Relaxed crystal structures

CaCo2Ga9 (P6/mmm), relaxed in r2SCAN:
{"group": "P6/mmm", "cell": {"a": 7.806, "c": 3.8}, "sites": [["Ca", "1a", 0, 0, 0], ["Co", "2c", "1/3", "2/3", 0], ["Ga", "3f", 0.5, 0, 0], ["Ga", "6m", 0.2072, 0.4144, 0.5]]}

CaCoSn3 (Pm-3m), relaxed in r2SCAN:
{"group": "Pm-3m", "cell": {"a": 4.993}, "sites": [["Ca", "1a", 0, 0, 0], ["Co", "1b", 0.5, 0.5, 0.5], ["Sn", "3c", 0, 0.5, 0.5]]}

CaY2Co2 (R-3m), relaxed in r2SCAN:
{"group": "R-3m", "cell": {"a": 3.915, "c": 30.412}, "sites": [["Ca", "3a", 0, 0, 0], ["Y", "6c", 0, 0, 0.4388], ["Co", "6c", 0, 0, 0.1651]]}

CaY2Co (R3m), relaxed in r2SCAN:
{"group": "R3m", "cell": {"a": 3.737, "c": 29.8}, "sites": [["Ca", "3a", 0, 0, 0], ["Y", "3a", 0, 0, 0.4393], ["Y", "3a", 0, 0, 0.5569], ["Co", "3a", 0, 0, 0.1647]]}

CaY4Co2 (P-3m1), relaxed in r2SCAN:
{"group": "P-3m1", "cell": {"a": 3.803, "c": 16.132}, "sites": [["Ca", "1a", 0, 0, 0], ["Y", "2d", "1/3", "2/3", 0.1938], ["Y", "2c", 0, 0, 0.378], ["Co", "2d", "1/3", "2/3", 0.495]]}

CaTh2Co2 (R-3m), relaxed in r2SCAN:
{"group": "R-3m", "cell": {"a": 3.915, "c": 31.088}, "sites": [["Ca", "3a", 0, 0, 0], ["Th", "6c", 0, 0, 0.4407], ["Co", "6c", 0, 0, 0.1673]]}

CaY2Co2 (P-6m2), relaxed in r2SCAN:
{"group": "P-6m2", "cell": {"a": 3.924, "c": 10.143}, "sites": [["Ca", "1c", "1/3", "2/3", 0], ["Y", "2g", 0, 0, 0.3177], ["Co", "1d", "1/3", "2/3", 0.5], ["Co", "1f", "2/3", "1/3", 0.5]]}

CaLu2Co2 (R-3m), relaxed in r2SCAN:
{"group": "R-3m", "cell": {"a": 3.868, "c": 29.485}, "sites": [["Ca", "3a", 0, 0, 0], ["Lu", "6c", 0, 0, 0.4395], ["Co", "6c", 0, 0, 0.165]]}

CaY2Co2 (R-3m), relaxed in PBEsol:
{"group": "R-3m", "cell": {"a": 3.844, "c": 29.802}, "sites": [["Ca", "3a", 0, 0, 0], ["Y", "6c", 0, 0, 0.4405], ["Co", "6c", 0, 0, 0.1662]]}

CaY3Co2 (P3m1), relaxed in r2SCAN:
{"group": "P3m1", "cell": {"a": 3.848, "c": 13.222}, "sites": [["Ca", "1c", "2/3", "1/3", 0.6076], ["Y", "1a", 0, 0, 0.1467], ["Y", "1a", 0, 0, 0.8561], ["Y", "1b", "1/3", "2/3", 0.3673], ["Co", "1b", "1/3", "2/3", 0.0031], ["Co", "1c", "2/3", "1/3", 0.9937]]}
